Relaxed surfaces of CsSb24Ti17NbBa5 (Fmm2)

Miller indices refer to the conventional cell with roughly a = 5.9 Å, b = 10.2 Å, c = 78.9 Å. A slab's termination, or an adsorbate's site, needn't be the most stable one. Unless it was free, the lattice is the bulk crystal's, which may come from another functional.

A (001) slab (5 Ba, 1 Cs, 1 Nb, 24 Sb and 17 Ti atoms), relaxed in r2SCAN+rVV10 with the first 34 atoms held:
48
Lattice="5.8922 0 0 -2.9198 5.1179 0 0 0 53.2825" pbc="T T F"
Sb 2.995 1.683 13.818
Sb -0.022 3.435 13.818
Sb 0 0 15.429
Nb 1.486 2.559 16.036
Ti 2.946 0 16.066
Ti -1.46 2.559 16.066
Sb 2.964 1.7 18.274
Sb 0.008 3.417 18.274
Ba 0 0 18.978
Ba 1.486 2.559 21.673
Sb 4.448 0.839 22.398
Sb -1.476 4.279 22.398
Ti 0 0 24.624
Ti 2.946 0 24.587
Ti -1.46 2.559 24.587
Sb 1.486 2.559 25.167
Sb 4.405 0.864 26.814
Sb -1.433 4.254 26.814
Sb 1.486 2.559 28.467
Ti 0 0 29.004
Ti 2.946 0 29.042
Ti -1.46 2.559 29.042
Sb 4.448 0.839 31.229
Sb -1.476 4.279 31.229
Ba 1.486 2.559 31.973
Ba 0 0 34.64
Sb 2.932 1.719 35.377
Sb 0.04 3.399 35.377
Ti 2.946 0 37.568
Ti -1.46 2.559 37.568
Ti 1.486 2.559 37.599
Sb 0 0 38.145
Sb 2.966 1.7 39.791
Sb 0.007 3.418 39.791
Cs 0 0 7.893
Sb 2.944 1.712 9.397
Sb 0.029 3.405 9.397
Ti 2.946 0 11.591
Ti -1.46 2.559 11.591
Ti 1.486 2.559 11.62
Sb 0 0 12.036
Sb 0 0 41.453
Ti 2.946 0 42.013
Ti -1.46 2.559 42.013
Ti 1.486 2.559 42.005
Sb 2.952 1.707 44.214
Sb 0.02 3.411 44.214
Ba 0 0 44.929

A (113) slab (15 Ba, 3 Cs, 3 Nb, 72 Sb and 51 Ti atoms), relaxed in r2SCAN+rVV10 with the first 60 atoms held:
144
Lattice="5.8922 0 0 1.4336 40.2133 0 0 0 30.8591" pbc="T T F"
Ti 2.999 1.38 12.531
Ti 1.513 14.628 12.501
Ti 5.919 27.858 12.467
Sb 5.945 1.846 12.622
Sb 4.459 15.197 12.611
Sb 2.972 28.425 12.577
Sb 4.459 18.437 13.241
Sb 2.972 31.7 13.214
Sb 5.945 5.15 13.264
Ti 5.919 32.217 13.314
Ti 2.999 5.775 13.386
Ti 1.513 19.001 13.351
Sb 5.905 25.38 13.736
Sb 1.497 12.151 13.771
Sb 4.412 39.122 13.805
Ba 5.945 8.633 13.942
Ba 4.459 21.878 13.911
Ba 2.972 35.245 13.903
Sb 3.047 3.247 14.609
Sb 1.54 16.491 14.59
Sb 5.938 29.717 14.56
Ti 4.485 0.891 15.043
Ti 2.999 14.14 15.012
Ti 5.945 14.176 15.019
Ti 1.513 27.37 14.979
Ti 4.459 27.4 14.984
Ti 1.539 0.937 15.052
Sb 4.501 11.831 15.418
Sb 3.013 25.06 15.385
Sb 5.93 34.046 15.406
Sb 1.533 38.803 15.447
Sb 3.017 7.618 15.476
Sb 1.497 20.82 15.457
Ti 1.513 31.729 15.826
Ti 4.459 31.72 15.824
Nb 1.539 5.257 15.892
Ti 4.485 5.287 15.898
Ti 2.999 18.512 15.863
Ti 5.945 18.476 15.856
Sb 2.979 29.389 16.246
Sb 5.923 2.913 16.328
Sb 4.458 16.161 16.285
Ba 5.945 24.007 16.931
Cs 4.459 37.28 16.906
Ba 1.539 10.791 16.968
Sb 4.501 20.499 17.104
Sb 2.987 33.719 17.084
Sb 5.953 7.291 17.162
Ti 4.485 13.651 17.524
Ti 2.999 26.881 17.49
Ti 0.079 0.403 17.555
Sb 3.025 0.869 17.645
Sb 1.539 14.22 17.635
Sb 5.945 27.448 17.601
Sb 5.945 30.723 18.238
Sb 3.025 4.173 18.288
Sb 1.539 17.46 18.265
Ti 2.999 31.24 18.338
Ti 5.971 4.798 18.41
Ti 4.485 18.024 18.375
Sb 2.952 6.486 8.339
Sb 1.477 19.713 8.34
Sb 5.892 33.1 8.341
Ti 4.43 19.888 8.511
Ti 2.955 33.166 8.484
Ti 5.901 6.648 8.564
Ba 2.896 9.824 8.841
Sb 4.457 13.095 8.838
Ba 1.37 23.069 8.827
Sb 2.972 26.339 8.804
Sb 7.215 40.037 8.849
Ba 5.797 36.508 9.07
Sb 2.976 30.665 9.308
Sb 6.009 4.149 9.414
Sb 4.477 17.402 9.36
Sb 1.514 12.842 10.138
Sb 5.913 26.094 10.097
Ti 1.594 28.381 10.128
Ti 4.338 28.364 10.117
Ti 1.406 1.803 10.177
Ti 4.552 1.879 10.191
Ti 3.075 15.135 10.169
Ti 5.827 15.108 10.157
Sb 4.446 39.758 10.176
Sb 4.369 21.892 10.33
Sb 2.919 35.123 10.338
Sb 5.894 8.679 10.365
Ti 2.986 19.452 10.8
Ti 5.897 19.516 10.822
Ti 1.501 32.713 10.784
Ti 4.412 32.74 10.793
Nb 4.477 6.212 10.851
Ti 1.487 6.282 10.893
Sb 5.899 30.391 11.139
Sb 2.924 3.885 11.202
Sb 1.48 17.151 11.176
Ba 2.971 24.959 11.947
Ba 4.457 11.732 11.985
Cs 1.502 38.266 11.964
Sb 3.002 8.278 12.102
Sb 1.532 21.491 12.05
Sb 5.91 34.703 12.081
Sb 4.463 11.161 18.826
Sb 2.987 24.39 18.791
Ba 3.018 7.689 18.928
Ba 1.543 20.933 18.89
Ba 5.977 34.364 18.92
Sb 1.498 38.081 18.889
Sb 0.143 2.248 19.74
Sb 4.519 15.503 19.7
Sb 3.01 28.729 19.667
Ti 1.527 26.42 20.037
Ti 4.507 26.376 20.023
Ti 3.056 40.094 20.05
Ti 5.992 13.138 20.054
Ti 3.012 13.203 20.076
Ti 5.913 40.164 20.061
Sb 1.627 10.762 20.547
Sb 6.029 23.991 20.514
Sb 4.586 37.677 20.523
Sb 3.025 33.059 20.639
Nb 4.436 4.292 20.737
Ti 2.924 17.518 20.705
Ti 6.065 17.547 20.719
Sb 4.487 19.809 20.731
Ti 1.43 30.777 20.671
Ti 4.571 30.755 20.672
Ti 1.637 4.301 20.753
Sb 6.029 6.603 20.767
Sb 1.52 15.252 21.514
Sb 5.951 28.481 21.472
Sb 3.023 2.003 21.604
Ba 4.62 9.605 22.048
Sb 1.55 19.56 22.035
Ba 3.139 22.823 22.019
Sb 5.846 32.781 21.987
Sb 2.989 6.326 22.075
Ti 5.978 25.999 22.33
Ti 4.496 39.68 22.317
Ti 1.565 12.769 22.365
Sb 1.558 39.735 22.387
Sb 4.52 12.95 22.54
Sb 3.037 26.177 22.504
Cs 1.901 35.984 22.744

A (110) slab (20 Ba, 4 Cs, 4 Nb, 96 Sb and 68 Ti atoms), relaxed in r2SCAN+rVV10 with the first 78 atoms held:
192
Lattice="5.8922 0 0 0 78.9475 0 0 0 25.8089" pbc="T T F"
Cs 2.972 -0.002 11.625
Ti 0.026 3.396 11.625
Sb 2.972 3.871 11.625
Sb 2.972 7.237 11.625
Ti 0.026 7.874 11.625
Ba 2.972 10.786 11.625
Ti 0.026 16.395 11.625
Ti 2.972 16.432 11.625
Ti 0.026 20.85 11.625
Ti 2.972 20.813 11.625
Ba 2.972 26.448 11.625
Ti 0.026 29.376 11.625
Sb 2.972 29.953 11.625
Sb 2.972 33.289 11.625
Ti 0.026 33.816 11.625
Ba 2.972 36.901 11.625
Ti 0.026 42.87 11.625
Ti 2.972 42.916 11.625
Ti 0.026 47.348 11.625
Nb 2.972 47.318 11.625
Ba 2.972 52.955 11.625
Ti 0.026 55.869 11.625
Sb 2.972 56.449 11.625
Sb 2.972 59.749 11.625
Ti 0.026 60.324 11.625
Ba 2.972 63.255 11.625
Ti 0.026 68.849 11.625
Ti 2.972 68.881 11.625
Ti 0.026 73.29 11.625
Ti 2.972 73.281 11.625
Sb 1.528 14.207 12.464
Sb 1.485 18.622 12.489
Sb 1.528 23.037 12.464
Sb 1.533 40.687 12.461
Sb 1.464 45.1 12.501
Sb 1.494 49.556 12.483
Sb 1.526 66.659 12.465
Sb 1.493 71.073 12.484
Sb 1.501 75.484 12.48
Sb 0.006 1.214 13.348
Sb 0.075 5.626 13.308
Sb 0.045 10.082 13.325
Sb 0.013 27.186 13.344
Sb 0.046 31.599 13.325
Sb 0.038 36.01 13.329
Sb 0.011 53.68 13.345
Sb 0.054 58.096 13.32
Sb 0.011 62.511 13.345
Ti 1.513 3.396 14.184
Ti 4.459 3.443 14.184
Nb 4.459 7.844 14.184
Ti 1.513 7.874 14.184
Ba 4.459 13.481 14.184
Ti 1.513 16.395 14.184
Sb 4.459 16.975 14.184
Sb 4.459 20.275 14.184
Ti 1.513 20.85 14.184
Ba 4.459 23.781 14.184
Ti 1.513 29.376 14.184
Ti 4.459 29.407 14.184
Ti 1.513 33.816 14.184
Ti 4.459 33.807 14.184
Cs 4.459 39.472 14.184
Ti 1.513 42.87 14.184
Sb 4.459 43.345 14.184
Sb 4.459 46.711 14.184
Ti 1.513 47.348 14.184
Ba 4.459 50.259 14.184
Ti 1.513 55.869 14.184
Ti 4.459 55.906 14.184
Ti 1.513 60.324 14.184
Ti 4.459 60.286 14.184
Ba 4.459 65.921 14.184
Ti 1.513 68.849 14.184
Sb 4.459 69.426 14.184
Sb 4.459 72.763 14.184
Ti 1.513 73.29 14.184
Ba 4.459 76.374 14.184
Sb 3.037 5.631 7.767
Sb 2.985 31.58 7.765
Sb 2.994 58.092 7.778
Sb 2.828 1.288 8.252
Sb 2.948 9.962 8.3
Sb 2.945 27.259 8.299
Sb 2.993 35.893 8.308
Sb 2.94 53.76 8.297
Sb 2.938 62.425 8.298
Cs 1.319 39.465 8.439
Ba 1.385 13.349 9.009
Ba 1.382 23.916 9.002
Ba 1.421 50.384 8.985
Ba 1.381 65.772 9.002
Ti 4.292 3.527 9.122
Ti 1.624 3.628 9.117
Nb 1.607 7.615 9.136
Ti 4.348 7.67 9.148
Ti 1.62 29.591 9.128
Ti 4.326 29.562 9.125
Ti 1.626 33.587 9.125
Ti 4.326 33.599 9.126
Sb 1.472 46.831 9.105
Ti 1.618 56.095 9.124
Ti 4.329 56.057 9.125
Ti 1.617 60.092 9.123
Ti 4.327 60.129 9.123
Sb 1.487 16.881 9.164
Sb 1.486 20.37 9.165
Sb 1.492 43.332 9.209
Sb 1.485 69.295 9.161
Sb 1.492 72.925 9.163
Ba 1.387 76.586 9.178
Ti 4.428 16.442 9.281
Ti 4.427 20.805 9.281
Ti 4.422 42.876 9.296
Ti 4.404 47.289 9.267
Ti 4.425 68.887 9.28
Ti 4.436 73.274 9.27
Sb 0.054 1.285 9.522
Sb 0.009 9.958 9.504
Sb 0.04 27.296 9.506
Sb 0.032 35.878 9.521
Sb 0.046 53.791 9.503
Sb 0.042 62.392 9.503
Sb 5.857 5.598 10.001
Sb 0.019 31.589 9.979
Sb 0.01 58.095 9.977
Sb 4.38 14.145 10.643
Sb 4.38 23.099 10.646
Sb 4.416 49.603 10.631
Sb 4.381 66.593 10.648
Sb 4.37 40.608 10.68
Sb 4.476 45.1 10.748
Sb 4.407 75.547 10.653
Sb 4.461 18.623 10.776
Sb 4.453 71.079 10.763
Sb 2.978 31.605 15.045
Sb 2.97 58.097 15.033
Sb 3.061 1.134 15.128
Sb 2.955 5.626 15.061
Sb 3.015 10.129 15.178
Sb 3.05 27.12 15.16
Sb 3.024 36.073 15.156
Sb 3.051 53.618 15.166
Sb 3.051 62.573 15.163
Sb 1.529 18.621 15.832
Sb 1.574 45.071 15.808
Sb 1.519 71.062 15.829
Sb 1.493 14.317 16.306
Sb 1.497 22.918 16.306
Sb 1.485 40.759 16.287
Sb 1.53 49.432 16.305
Sb 1.499 66.77 16.303
Sb 1.507 75.351 16.288
Ti 3.009 3.402 16.513
Ti 3.027 7.815 16.541
Ti 3.006 29.413 16.529
Ti 2.996 33.8 16.539
Ti 3.003 55.916 16.528
Ti 3.005 60.279 16.528
Sb 0.046 3.858 16.599
Sb 0.054 29.821 16.648
Sb 0.047 33.451 16.646
Ba 0.152 37.112 16.631
Sb 0.052 56.355 16.645
Sb 0.052 59.843 16.644
Sb 0.066 7.357 16.704
Ti 3.102 16.583 16.684
Ti 5.813 16.621 16.685
Ti 5.814 20.618 16.686
Ti 3.104 20.656 16.686
Ti 3.139 43.001 16.687
Ti 5.807 43.101 16.692
Ti 3.083 47.143 16.661
Nb 5.824 47.089 16.673
Ti 3.105 69.036 16.684
Ti 5.811 69.065 16.681
Ti 3.106 73.073 16.683
Ti 5.805 73.061 16.684
Ba 0.118 10.91 16.824
Ba 0.158 26.298 16.807
Ba 0.154 52.823 16.8
Ba 0.156 63.39 16.807
Cs 0.22 78.939 17.37
Sb 4.491 14.286 17.512
Sb 4.493 22.952 17.511
Sb 4.483 49.436 17.509
Sb 4.487 66.733 17.51
Sb 4.438 75.366 17.501
Sb 4.603 40.762 17.557
Sb 4.437 18.619 18.031
Sb 4.394 45.105 18.042
Sb 4.446 71.054 18.044

A (113) slab (15 Ba, 3 Cs, 3 Nb, 72 Sb and 51 Ti atoms), relaxed in r2SCAN+rVV10 with the first 60 atoms held:
144
Lattice="5.8922 0 0 1.4336 40.2133 0 0 0 31.1228" pbc="T T F"
Cs 1.486 38.257 12.629
Ba 4.459 11.768 12.691
Ba 2.972 24.984 12.655
Sb 1.528 21.476 12.827
Sb 5.907 34.696 12.807
Sb 2.98 8.268 12.885
Ti 1.513 14.628 13.248
Ti 5.919 27.858 13.214
Ti 2.999 1.38 13.278
Sb 2.972 28.425 13.324
Sb 5.945 1.846 13.369
Sb 4.459 15.197 13.358
Sb 5.945 5.15 14.011
Sb 4.459 18.437 13.988
Sb 2.972 31.7 13.961
Ti 2.999 5.775 14.133
Ti 1.513 19.001 14.098
Ti 5.919 32.217 14.062
Sb 1.497 12.151 14.518
Sb 5.905 25.38 14.483
Sb 4.412 39.122 14.553
Ba 5.945 8.633 14.689
Ba 4.459 21.878 14.658
Ba 2.972 35.245 14.65
Sb 1.54 16.491 15.337
Sb 5.938 29.717 15.307
Sb 3.047 3.247 15.356
Ti 1.513 27.37 15.726
Ti 4.459 27.4 15.732
Ti 1.539 0.937 15.799
Ti 4.485 0.891 15.79
Ti 2.999 14.14 15.76
Ti 5.945 14.176 15.767
Sb 3.013 25.06 16.132
Sb 3.017 7.618 16.224
Sb 4.501 11.831 16.165
Sb 1.497 20.82 16.204
Sb 5.93 34.046 16.153
Sb 1.533 38.803 16.194
Nb 1.539 5.257 16.639
Ti 4.485 5.287 16.645
Ti 2.999 18.512 16.61
Ti 5.945 18.476 16.603
Ti 1.513 31.729 16.573
Ti 4.459 31.72 16.572
Sb 4.458 16.161 17.033
Sb 2.979 29.389 16.994
Sb 5.923 2.913 17.076
Ba 1.539 10.791 17.715
Ba 5.945 24.007 17.679
Cs 4.459 37.28 17.653
Sb 2.987 33.719 17.831
Sb 5.953 7.291 17.909
Sb 4.501 20.499 17.851
Ti 2.999 26.881 18.238
Ti 0.079 0.403 18.302
Ti 4.485 13.651 18.271
Sb 5.945 27.448 18.348
Sb 3.025 0.869 18.392
Sb 1.539 14.22 18.382
Ti 2.977 28.702 8.442
Sb 5.917 29.015 8.445
Ti 5.934 2.231 8.511
Sb 2.995 2.598 8.53
Ti 4.462 15.511 8.485
Sb 1.509 15.95 8.507
Sb 2.943 6.234 9.075
Sb 1.483 19.389 9.083
Sb 5.896 32.839 9.067
Ti 2.948 33.125 9.234
Ti 5.873 6.624 9.316
Ti 4.42 19.847 9.281
Sb 4.456 13.019 9.376
Sb 2.97 26.217 9.361
Sb 1.443 39.953 9.404
Ba 2.882 9.714 9.588
Ba 1.369 22.912 9.569
Ba 5.798 36.399 9.762
Sb 2.977 30.674 10.272
Sb 5.964 4.179 10.355
Sb 4.468 17.43 10.355
Ti 1.522 28.313 10.74
Ti 4.423 28.285 10.735
Ti 1.497 1.792 10.794
Ti 4.485 1.83 10.809
Ti 3.002 15.086 10.781
Ti 5.912 15.056 10.774
Sb 4.362 21.875 11.026
Sb 2.915 35.112 11.017
Sb 5.88 8.667 11.064
Sb 1.533 12.767 11.105
Sb 5.939 25.99 11.076
Sb 4.447 39.711 11.115
Nb 4.466 6.232 11.638
Ti 2.98 19.458 11.597
Ti 5.898 19.512 11.609
Ti 1.496 32.71 11.558
Ti 4.415 32.734 11.564
Ti 1.489 6.277 11.663
Sb 5.899 30.373 11.927
Sb 2.943 3.885 12.018
Sb 1.484 17.139 11.986
Sb 3.032 4.27 19.004
Sb 1.539 17.523 18.98
Sb 5.942 30.796 18.951
Ti 5.961 4.864 19.138
Ti 4.484 18.068 19.109
Ti 2.996 31.285 19.073
Ba 2.987 7.71 19.719
Ba 1.516 20.931 19.677
Sb 2.978 24.501 19.721
Ba 5.961 34.302 19.714
Sb 4.461 11.278 19.751
Sb 1.49 38.22 19.99
Sb 0.151 2.32 20.271
Sb 4.53 15.547 20.295
Sb 3.034 28.767 20.257
Ti 4.59 26.562 20.736
Ti 1.711 0.156 20.807
Ti 4.392 0.258 20.831
Ti 6.074 13.334 20.773
Ti 2.928 13.43 20.792
Ti 1.438 26.651 20.754
Sb 4.658 38.016 21.289
Sb 1.698 11.054 21.445
Sb 6.103 24.272 21.389
Nb 4.384 4.12 21.518
Ti 1.667 4.172 21.523
Ti 2.905 17.35 21.502
Ti 6.086 17.411 21.515
Ti 1.409 30.573 21.467
Ti 4.601 30.612 21.474
Sb 2.991 32.916 21.506
Sb 5.994 6.481 21.616
Sb 4.472 19.696 21.55
Sb 1.504 15.142 22.45
Sb 5.915 28.353 22.42
Sb 2.974 1.928 22.563
Ba 4.739 9.644 22.727
Ba 3.259 22.828 22.686
Sb 5.975 32.677 22.746
Sb 3.056 6.268 22.817
Sb 1.608 19.488 22.778
Cs 1.904 36.233 23.321

A (013) slab (15 Ba, 3 Cs, 3 Nb, 72 Sb and 51 Ti atoms), relaxed in r2SCAN+rVV10 with the first 60 atoms held:
144
Lattice="5.9185 0 0 0 42.33 0 0 0 30.8074" pbc="T T F"
Sb 0 10.31 12.446
Sb 0 24.252 12.381
Sb 0 38.58 12.466
Sb 2.959 21.067 12.941
Sb 2.959 7.125 13.004
Sb 2.959 30.515 12.982
Sb 2.959 2.66 13.115
Sb 2.959 16.566 13.078
Sb 2.959 35.501 13.058
Sb 0 13.388 13.638
Sb 0 27.363 13.586
Sb 0 41.719 13.681
Ti 2.959 13.888 13.832
Ti 2.959 27.846 13.773
Nb 2.959 42.285 13.9
Ti 1.48 22.794 14.548
Ti 4.439 22.794 14.548
Sb 0 6.491 14.641
Ti 1.48 8.849 14.613
Ti 4.439 8.849 14.613
Sb 2.959 11.225 14.645
Sb 0 20.435 14.574
Sb 2.959 25.17 14.571
Sb 0 34.863 14.705
Ti 1.48 37.217 14.67
Ti 4.439 37.217 14.67
Sb 2.959 39.587 14.726
Ba 0 16.657 14.904
Ba 0 30.731 14.89
Ba 0 2.698 14.963
Cs 2.959 33.129 15.819
Ba 2.959 5.212 15.936
Ba 2.959 19.143 15.867
Sb 0 24.565 16.132
Sb 0 10.627 16.189
Ti 1.48 13.003 16.221
Ti 4.439 13.003 16.221
Sb 2.959 15.36 16.193
Ti 1.48 26.935 16.152
Ti 4.439 26.935 16.152
Sb 2.959 29.286 16.155
Sb 0 39.007 16.224
Sb 2.959 1.425 16.303
Ti 1.48 41.393 16.287
Ti 4.439 41.393 16.287
Ti 0 21.903 16.935
Ti 0 7.963 17.001
Sb 2.959 22.412 17.133
Ti 0 36.341 17.062
Sb 2.959 8.47 17.198
Sb 2.959 36.741 17.217
Sb 0 19.228 17.693
Sb 0 28.675 17.733
Sb 0 5.285 17.755
Sb 0 14.726 17.829
Sb 0 33.661 17.81
Sb 0 0.82 17.866
Sb 2.959 25.524 18.337
Sb 2.959 11.548 18.389
Sb 2.959 39.88 18.433
Sb 0 22.807 8.327
Sb 0 8.846 8.391
Sb 0 37.291 8.397
Sb 2.959 15.451 9.039
Sb 2.959 29.553 9.029
Sb 2.959 1.535 9.078
Ti 0 15.609 9.215
Ti 0 29.605 9.18
Nb 0 1.665 9.314
Sb 2.959 22.329 9.541
Sb 2.959 8.367 9.612
Sb 0 27.004 9.583
Sb 0 13.029 9.689
Sb 2.959 36.721 9.655
Sb 0 41.394 9.805
Ti 1.377 24.592 9.949
Ti 4.542 24.592 9.949
Ti 1.382 10.625 10.017
Ti 4.537 10.625 10.017
Ti 1.381 38.988 10.073
Ti 4.538 38.988 10.073
Ba 2.959 4.663 10.243
Ba 2.959 18.589 10.211
Ba 2.959 32.703 10.424
Cs 0 35.003 11.127
Ba 0 21.016 11.221
Ba 0 7.08 11.295
Sb 2.959 12.485 11.343
Sb 0 17.32 11.321
Sb 2.959 26.43 11.293
Sb 0 3.387 11.449
Ti 1.462 14.863 11.436
Ti 4.456 14.863 11.436
Ti 1.461 28.79 11.375
Ti 4.457 28.79 11.375
Sb 0 31.219 11.354
Sb 2.959 40.872 11.365
Ti 1.452 0.926 11.518
Ti 4.466 0.926 11.518
Ti 2.959 9.774 12.233
Ti 2.959 23.72 12.165
Ti 2.959 38.147 12.282
Ti 0 26.029 18.529
Ti 0 12.079 18.601
Nb 0 40.468 18.658
Ti 1.496 20.937 19.335
Ti 4.422 20.937 19.335
Ti 1.497 6.99 19.398
Ti 4.421 6.99 19.398
Sb 2.959 18.481 19.447
Sb 0 23.314 19.409
Ti 1.52 35.374 19.432
Ti 4.399 35.374 19.432
Sb 2.959 4.529 19.517
Sb 0 9.369 19.491
Ba 2.959 14.791 19.543
Ba 2.959 28.903 19.483
Sb 2.959 32.89 19.532
Ba 2.959 0.814 19.626
Sb 0 37.735 19.596
Ba 0 3.281 20.637
Ba 0 17.212 20.559
Ti 1.582 25.161 20.743
Ti 4.337 25.161 20.743
Ti 1.577 11.23 20.816
Ti 4.341 11.23 20.816
Ti 1.555 39.631 20.854
Ti 4.364 39.631 20.854
Sb 2.959 8.826 21.141
Sb 2.959 22.763 21.089
Sb 0 27.4 21.148
Sb 0 13.49 21.22
Sb 2.959 37.221 21.21
Cs 0 31.173 21.344
Sb 0 41.882 21.327
Ti 2.959 6.246 21.618
Ti 2.959 20.186 21.556
Ti 2.959 34.614 21.603
Sb 0 20.346 21.735
Sb 0 34.738 21.698
Sb 0 6.414 21.8
Sb 2.959 26.986 22.331
Sb 2.959 13.008 22.442
Sb 2.959 41.383 22.505

A (135) slab (20 Ba, 4 Cs, 4 Nb, 96 Sb and 68 Ti atoms), relaxed in r2SCAN+rVV10 with the first 82 atoms held:
192
Lattice="10.2359 0 0 -2.5969 40.155 0 0 0 29.8303" pbc="T T F"
Sb 0.061 4.953 12.423
Ti 5.179 5.579 12.54
Ti 2.612 14.226 12.655
Sb 7.73 14.796 12.761
Sb 3.478 7.752 12.935
Sb 6.879 7.748 12.954
Sb 0.917 16.419 13.045
Ti 2.597 31.882 12.952
Ti 7.715 31.892 12.954
Ba 0.061 8.441 13.074
Sb 4.307 16.412 13.081
Ba 5.163 24.378 13.05
Ti 7.745 0.907 13.166
Ti 2.627 0.953 13.175
Sb 1.764 25.107 13.163
Sb 8.562 25.099 13.208
Sb 7.73 18.04 13.366
Ti 2.612 18.605 13.472
Ti 0.045 27.256 13.587
Sb 5.163 27.823 13.693
Sb 4.332 20.76 13.849
Sb 0.892 20.751 13.897
Nb 2.627 5.279 13.982
Ti 7.745 5.309 13.988
Ba 7.73 21.486 14.009
Sb -1.654 29.444 13.985
Sb 1.745 29.44 14.006
Cs 2.597 37.451 13.991
Ti 0.061 13.992 14.109
Ti 5.179 13.956 14.103
Sb 5.992 38.641 14.243
Sb -0.798 38.652 14.185
Sb 5.163 31.104 14.305
Ti 0.045 31.622 14.402
Ti 0.076 0.637 14.614
Sb 5.194 1.104 14.702
Sb -1.659 33.779 14.802
Sb 1.75 33.778 14.807
Ti 0.061 18.298 14.913
Ti 5.179 18.335 14.92
Sb 8.629 2.836 14.984
Ba 2.627 10.821 15.016
Ti 2.612 26.986 15.035
Ti 7.73 27.017 15.041
Ba 5.163 34.653 14.968
Sb 1.759 2.822 15.062
Sb 9.465 11.538 15.125
Sb 6.025 11.529 15.173
Sb 5.194 4.413 15.319
Ti 0.076 5.039 15.436
Ti 7.745 13.686 15.551
Sb 2.627 14.255 15.657
Sb 8.611 7.211 15.831
Ti 7.73 31.342 15.848
Ti 2.612 31.351 15.85
Sb 1.776 7.208 15.85
Sb 6.05 15.878 15.941
Ba 0.061 23.838 15.946
Ba 5.194 7.901 15.97
Sb -0.795 15.872 15.977
Ti 2.642 0.366 16.062
Ti 7.76 0.412 16.071
Sb 3.46 24.559 16.104
Sb 6.898 24.567 16.059
Sb 2.627 17.5 16.262
Ti 7.745 18.064 16.368
Ti 5.179 26.716 16.483
Sb 0.061 27.283 16.589
Sb -0.771 20.219 16.745
Sb 6.025 20.21 16.793
Nb 7.76 4.739 16.878
Ti 2.642 4.769 16.884
Ba 2.627 20.946 16.905
Sb 3.479 28.904 16.881
Sb 6.878 28.9 16.902
Cs 7.73 36.911 16.887
Ti 0.076 13.415 16.999
Ti 5.194 13.451 17.005
Sb 0.889 38.101 17.139
Sb 4.335 38.111 17.081
Sb 0.061 30.563 17.201
Ti 5.179 31.081 17.298
Cs 2.643 38.523 7.96
Sb 6.302 40.075 8.095
Sb -1.073 39.867 8.409
Nb 2.943 6.274 8.459
Sb 9.106 13.061 8.943
Ti 0.039 1.994 9.045
Sb 1.894 3.94 8.97
Sb 8.446 4.014 9.022
Sb 5.145 1.978 9.156
Ba 2.199 12.007 9.161
Sb 6.074 12.68 9.385
Ti 0.307 19.254 9.39
Sb 5.224 5.622 9.687
Ti 0.03 5.984 9.715
Sb 1.73 8.306 9.718
Ti 7.635 15.015 9.929
Sb 5.892 17.093 9.899
Sb 6.526 26.005 9.932
Sb 8.663 8.203 9.951
Sb -0.681 16.949 10.019
Sb 2.524 15.343 10.072
Ba -0.341 24.991 10.131
Ti 7.723 1.567 10.186
Ba 5.247 9.044 10.218
Ti 2.568 1.516 10.268
Sb 3.518 25.68 10.343
Ti 2.314 32.379 10.366
Sb 2.6 18.511 10.635
Ti 7.735 19.03 10.635
Sb -0.802 21.334 10.596
Sb 3.257 30.008 10.754
Ti 5.128 28.043 10.889
Cs 7.414 37.771 10.934
Ti 2.653 5.869 11.045
Sb 6.041 21.225 10.969
Sb -0.01 28.335 11.009
Nb 7.74 5.794 11.076
Ti 5.135 14.657 11.122
Ba 2.63 22.019 11.138
Sb 7.005 30.01 11.053
Ti 0.012 14.496 11.191
Sb 0.679 39.151 11.272
Sb 4.267 39.285 11.254
Sb 0.006 31.644 11.57
Ti 5.163 31.984 11.559
Sb 6.858 34.091 11.592
Sb 3.519 34.336 11.68
Ti 5.118 1.152 11.806
Sb 0.044 1.671 11.844
Ti 5.183 18.811 11.929
Ti 0.044 18.886 12.029
Sb 3.474 3.394 12.072
Ba 7.794 11.372 12.078
Sb 4.361 12.12 12.058
Ti 7.691 27.525 12.091
Ti 2.585 27.612 12.108
Sb 6.852 3.346 12.176
Ba -0.052 35.204 12.233
Sb 0.893 12.081 12.253
Ti 5.179 0.144 17.401
Sb 0.09 0.523 17.467
Sb 3.45 33.206 17.69
Sb 6.912 33.253 17.676
Ba 7.762 10.188 17.78
Ti 5.202 17.754 17.786
Ti 0.1 17.768 17.86
Ti 2.598 26.503 17.944
Ba 0.174 34.054 17.947
Ti 7.72 26.46 17.961
Sb 0.101 4.023 18.122
Sb 3.432 2.307 18.15
Ti 5.255 4.493 18.179
Sb 4.337 10.88 18.156
Sb 6.858 2.203 18.318
Ti 2.627 13.126 18.345
Sb 0.878 10.921 18.352
Sb 7.729 13.606 18.425
Ti 5.351 39.966 18.62
Ti -0.067 40.053 18.646
Ba 5.194 23.21 18.711
Ti 7.739 30.817 18.716
Ti 2.612 30.748 18.8
Sb 3.554 6.395 18.933
Ba 0.338 7.402 18.866
Sb 6.937 6.693 18.954
Sb 7.741 17.117 19.048
Sb 0.919 15.33 19.091
Ti 2.686 17.546 19.123
Sb 1.775 23.933 19.102
Sb 4.281 15.25 19.208
Sb 8.544 23.979 19.301
Ti 0.073 26.172 19.283
Ti 7.999 4.323 19.44
Sb 5.135 26.624 19.36
Ti 5.33 12.859 19.565
Ti -0.113 13.006 19.619
Sb 4.406 19.73 19.815
Ba 8.037 20.474 19.772
Sb 0.978 19.396 19.916
Sb 5.199 30.186 19.998
Sb -1.58 28.321 20.087
Sb 1.77 28.354 20.085
Ti 0.049 30.6 20.055
Ti 5.417 17.361 20.375
Ti 2.696 25.953 20.519
Ba 5.119 33.56 20.545
Ti 7.472 26.02 20.567
Sb 1.827 32.48 20.778
Sb -1.644 32.757 20.758
Ti 7.523 30.411 21.305
